Relaxed crystal structures

RuOI2 (Immm), relaxed in r2SCAN+rVV10:
{"group": "Immm", "cell": {"a": 3.736, "b": 4.001, "c": 13.079}, "sites": [["Ru", "2a", 0, 0, 0], ["O", "2b", 0, 0.5, 0.5], ["I", "4j", 0.5, 0, 0.3588]]}

WOCl2 (C2/m), relaxed in r2SCAN+rVV10:
{"group": "C2/m", "cell": {"a": 12.937, "b": 3.773, "c": 6.43, "beta": 105.28}, "sites": [["W", "4i", -0.0003, 0, 0.2094], ["O", "4i", 0.4995, 0, 0.2208], ["Cl", "4i", 0.1576, 0, 0.0849], ["Cl", "4i", 0.1317, 0, 0.5691]]}

Zr2OCl (P-3m1), relaxed in r2SCAN+rVV10:
{"group": "P-3m1", "cell": {"a": 3.237, "c": 14.741}, "sites": [["Zr", "2d", "1/3", "2/3", 0.085], ["O", "2c", 0, 0, 0.1743], ["Zr", "2d", "2/3", "1/3", 0.2718], ["Cl", "2d", "1/3", "2/3", 0.3951]]}

Zr2OCl (P-3m1), relaxed in r2SCAN+rVV10:
{"group": "P-3m1", "cell": {"a": 3.409, "c": 14.927}, "sites": [["Zr", "2d", "1/3", "2/3", 0.1074], ["O", "2d", "2/3", "1/3", 0.0559], ["Zr", "2c", 0, 0, 0.2837], ["Cl", "2d", "2/3", "1/3", 0.3987]]}

Sc2OCl (P-3m1), relaxed in r2SCAN+rVV10:
{"group": "P-3m1", "cell": {"a": 3.312, "c": 13.827}, "sites": [["Sc", "2d", "1/3", "2/3", 0.0951], ["O", "2c", 0, 0, 0.1906], ["Sc", "2d", "2/3", "1/3", 0.2666], ["Cl", "2d", "1/3", "2/3", 0.388]]}

Th2OCl (P-3m1), relaxed in r2SCAN+rVV10:
{"group": "P-3m1", "cell": {"a": 3.707, "c": 15.456}, "sites": [["Th", "2d", "1/3", "2/3", 0.0994], ["O", "2c", 0, 0, 0.1942], ["Th", "2d", "2/3", "1/3", 0.28], ["Cl", "2d", "1/3", "2/3", 0.4047]]}

Th2OCl (P4/nmm), relaxed in r2SCAN+rVV10:
{"group": "P4/nmm", "origin": 2, "cell": {"a": 3.912, "c": 12.782}, "sites": [["O", "2a", 0.75, 0.25, 0], ["Th", "2c", 0.25, 0.25, 0.1048], ["Th", "2c", 0.75, 0.75, 0.3246], ["Cl", "2c", 0.25, 0.25, 0.4261]]}

Lu2OCl (P-3m1), relaxed in r2SCAN+rVV10:
{"group": "P-3m1", "cell": {"a": 3.485, "c": 14.242}, "sites": [["Lu", "2d", "1/3", "2/3", 0.0939], ["O", "2c", 0, 0, 0.2012], ["Lu", "2d", "2/3", "1/3", 0.2719], ["Cl", "2d", "1/3", "2/3", 0.3932]]}

Lu2OCl (P-3m1), relaxed in r2SCAN+rVV10:
{"group": "P-3m1", "cell": {"a": 3.594, "c": 15.524}, "sites": [["Lu", "2d", "1/3", "2/3", 0.0933], ["O", "2d", "2/3", "1/3", 0.0552], ["Lu", "2c", 0, 0, 0.2926], ["Cl", "2d", "2/3", "1/3", 0.4034]]}

Ti2OCl (P-3m1), relaxed in r2SCAN+rVV10:
{"group": "P-3m1", "cell": {"a": 3.154, "c": 13.143}, "sites": [["Ti", "2d", "1/3", "2/3", 0.0874], ["O", "2c", 0, 0, 0.1721], ["Ti", "2d", "2/3", "1/3", 0.256], ["Cl", "2d", "1/3", "2/3", 0.3817]]}

Sc2OCl (P-3m1), relaxed in HSE06+D3:
{"group": "P-3m1", "cell": {"a": 3.275, "c": 13.599}, "sites": [["Sc", "2d", "1/3", "2/3", 0.0941], ["O", "2c", 0, 0, 0.1918], ["Sc", "2d", "2/3", "1/3", 0.2672], ["Cl", "2d", "1/3", "2/3", 0.3905]]}

Sc2OCl (R-3m), relaxed in r2SCAN+rVV10:
{"group": "R-3m", "cell": {"a": 3.312, "c": 18.61}, "sites": [["O", "3a", 0, 0, 0], ["Cl", "3b", 0, 0, 0.5], ["Sc", "6c", 0, 0, 0.2745]]}

Sc2OCl (P3m1), relaxed in r2SCAN+rVV10:
{"group": "P3m1", "cell": {"a": 3.284, "c": 13.982}, "sites": [["Cl", "1b", "1/3", "2/3", 0.1], ["Sc", "1a", 0, 0, 0.2198], ["O", "1c", "2/3", "1/3", 0.3066], ["Sc", "1b", "1/3", "2/3", 0.3913], ["O", "1a", 0, 0, 0.4764], ["Sc", "1c", "2/3", "1/3", 0.5743], ["Sc", "1b", "1/3", "2/3", 0.7566], ["Cl", "1a", 0, 0, 0.8785]]}
